Relaxed crystal structures

Pt5Ge2 (C2/c), relaxed in r2SCAN:
{"group": "C2/c", "cell": {"a": 10.879, "b": 5.617, "c": 7.481, "beta": 96.43}, "sites": [["Pt", "4e", 0, 0.093, 0.25], ["Pt", "8f", 0.1216, 0.2543, 0.9578], ["Pt", "8f", 0.1336, 0.2316, 0.5788], ["Ge", "8f", 0.1654, 0.4013, 0.2688]]}

Mo2GeSi3 (P4mm), relaxed in r2SCAN:
{"group": "P4mm", "cell": {"a": 3.23, "c": 7.921}, "sites": [["Mo", "1a", 0, 0, 0], ["Si", "1b", 0.5, 0.5, 0.162], ["Si", "1a", 0, 0, 0.3275], ["Mo", "1b", 0.5, 0.5, 0.4912], ["Si", "1a", 0, 0, 0.6507], ["Ge", "1b", 0.5, 0.5, 0.8298]]}

Mo3Ge2Si4 (I4/mmm), relaxed in r2SCAN:
{"group": "I4/mmm", "cell": {"a": 3.241, "c": 23.872}, "sites": [["Mo", "2a", 0, 0, 0], ["Mo", "4e", 0, 0, 0.3372], ["Si", "4e", 0, 0, 0.4462], ["Si", "4e", 0, 0, 0.109], ["Ge", "4e", 0, 0, 0.2186]]}

MoGeSi (P4/nmm), relaxed in r2SCAN:
{"group": "P4/nmm", "origin": 2, "cell": {"a": 3.259, "c": 8.026}, "sites": [["Si", "2c", 0.25, 0.25, 0.9195], ["Mo", "2c", 0.25, 0.25, 0.2413], ["Ge", "2c", 0.25, 0.25, 0.5933]]}

W2MoGeSi5 (I4mm), relaxed in r2SCAN:
{"group": "I4mm", "cell": {"a": 3.227, "c": 23.619}, "sites": [["W", "2a", 0, 0, 0], ["Si", "2a", 0, 0, 0.5546], ["Si", "2a", 0, 0, 0.1102], ["Mo", "2a", 0, 0, 0.6649], ["Si", "2a", 0, 0, 0.2189], ["Si", "2a", 0, 0, 0.7748], ["W", "2a", 0, 0, 0.3296], ["Si", "2a", 0, 0, 0.8835], ["Ge", "2a", 0, 0, 0.443]]}

W2MoGeSi5 (Fmm2), relaxed in r2SCAN:
{"group": "Fmm2", "cell": {"a": 4.563, "b": 13.699, "c": 7.867}, "sites": [["Mo", "4a", 0, 0, 0], ["Ge", "4a", 0, 0, 0.3336], ["Si", "4a", 0, 0, 0.6648], ["W", "8c", 0, 0.3325, 0.0026], ["Si", "8c", 0, 0.3338, 0.3368], ["Si", "8c", 0, 0.3313, 0.6651]]}

Re2Al2GeSi (P4mm), relaxed in r2SCAN:
{"group": "P4mm", "cell": {"a": 3.211, "c": 8.088}, "sites": [["Re", "1a", 0, 0, 0], ["Al", "1b", 0.5, 0.5, 0.1748], ["Al", "1a", 0, 0, 0.3475], ["Re", "1b", 0.5, 0.5, 0.5251], ["Si", "1a", 0, 0, 0.6697], ["Ge", "1b", 0.5, 0.5, 0.8478]]}

Re2Al2GeSi (Amm2), relaxed in r2SCAN:
{"group": "Amm2", "cell": {"a": 4.557, "b": 4.528, "c": 8.057}, "sites": [["Re", "2a", 0, 0, 0], ["Al", "2a", 0, 0, 0.3295], ["Si", "2a", 0, 0, 0.6509], ["Re", "2b", 0.5, 0, 0.5], ["Ge", "2b", 0.5, 0, 0.8369], ["Al", "2b", 0.5, 0, 0.1655]]}

W2MoGeSi5 (Cmmm), relaxed in r2SCAN:
{"group": "Cmmm", "cell": {"a": 4.565, "b": 7.865, "c": 13.698}, "sites": [["Mo", "2a", 0, 0, 0], ["Ge", "4i", 0, 0.3339, 0], ["W", "4l", 0, 0.5, 0.1702], ["Si", "8n", 0, 0.1633, 0.1697], ["W", "4k", 0, 0, 0.3352], ["Si", "8n", 0, 0.3351, 0.3348], ["Mo", "2c", 0.5, 0, 0.5], ["Si", "4j", 0, 0.1647, 0.5]]}

Mo2ReGeSi5 (I4mm), relaxed in r2SCAN:
{"group": "I4mm", "cell": {"a": 3.211, "c": 23.6}, "sites": [["Mo", "2a", 0, 0, 0], ["Si", "2a", 0, 0, 0.5531], ["Si", "2a", 0, 0, 0.108], ["Re", "2a", 0, 0, 0.6634], ["Si", "2a", 0, 0, 0.218], ["Si", "2a", 0, 0, 0.7733], ["Mo", "2a", 0, 0, 0.3266], ["Si", "2a", 0, 0, 0.882], ["Ge", "2a", 0, 0, 0.4412]]}

W3Mo3Ge2Si10 (Cmmm), relaxed in r2SCAN:
{"group": "Cmmm", "cell": {"a": 4.561, "b": 23.62, "c": 4.563}, "sites": [["Mo", "2a", 0, 0, 0], ["W", "2c", 0.5, 0, 0.5], ["Si", "4i", 0, 0.4455, 0], ["Si", "4j", 0, 0.0545, 0.5], ["Si", "4i", 0, 0.1099, 0], ["Si", "4j", 0, 0.3893, 0.5], ["Mo", "4i", 0, 0.3358, 0], ["W", "4j", 0, 0.1655, 0.5], ["Ge", "4i", 0, 0.2209, 0], ["Si", "4j", 0, 0.2803, 0.5]]}

WMo2GeSi5 (Cmmm), relaxed in r2SCAN:
{"group": "Cmmm", "cell": {"a": 4.56, "b": 23.626, "c": 4.561}, "sites": [["Mo", "2a", 0, 0, 0], ["Mo", "2c", 0.5, 0, 0.5], ["Si", "4i", 0, 0.4457, 0], ["Si", "4j", 0, 0.0544, 0.5], ["Si", "4i", 0, 0.1099, 0], ["Si", "4j", 0, 0.3894, 0.5], ["Mo", "4i", 0, 0.3357, 0], ["W", "4j", 0, 0.1655, 0.5], ["Ge", "4i", 0, 0.2209, 0], ["Si", "4j", 0, 0.2804, 0.5]]}

W3Mo3Ge2Si10 (P4mm), relaxed in r2SCAN:
{"group": "P4mm", "cell": {"a": 3.225, "c": 23.644}, "sites": [["Mo", "1a", 0, 0, 0], ["Ge", "1b", 0.5, 0.5, 0.0566], ["Ge", "1a", 0, 0, 0.1202], ["Mo", "1b", 0.5, 0.5, 0.1768], ["Si", "1a", 0, 0, 0.2311], ["Si", "1b", 0.5, 0.5, 0.2866], ["W", "1a", 0, 0, 0.3413], ["Si", "1b", 0.5, 0.5, 0.3956], ["Si", "1a", 0, 0, 0.4519], ["Mo", "1b", 0.5, 0.5, 0.5061], ["Si", "1a", 0, 0, 0.5602], ["Si", "1b", 0.5, 0.5, 0.6163], ["W", "1a", 0, 0, 0.6709], ["Si", "1b", 0.5, 0.5, 0.7252], ["Si", "1a", 0, 0, 0.7813], ["W", "1b", 0.5, 0.5, 0.8355], ["Si", "1a", 0, 0, 0.8903], ["Si", "1b", 0.5, 0.5, 0.9458]]}

W3Mo3Ge2Si10 (P4mm), relaxed in r2SCAN:
{"group": "P4mm", "cell": {"a": 3.38, "c": 22.884}, "sites": [["Mo", "1a", 0, 0, 0], ["Ge", "1b", 0.5, 0.5, 0.0513], ["Ge", "1a", 0, 0, 0.1207], ["Mo", "1b", 0.5, 0.5, 0.172], ["Si", "2c", 0.5, 0, 0.2546], ["W", "1a", 0, 0, 0.3383], ["Si", "1b", 0.5, 0.5, 0.388], ["Si", "1a", 0, 0, 0.4526], ["W", "1b", 0.5, 0.5, 0.5024], ["Si", "2c", 0.5, 0, 0.5861], ["Mo", "1a", 0, 0, 0.6691], ["Si", "1b", 0.5, 0.5, 0.7191], ["Si", "1a", 0, 0, 0.7837], ["W", "1b", 0.5, 0.5, 0.8336], ["Si", "2c", 0.5, 0, 0.9173]]}
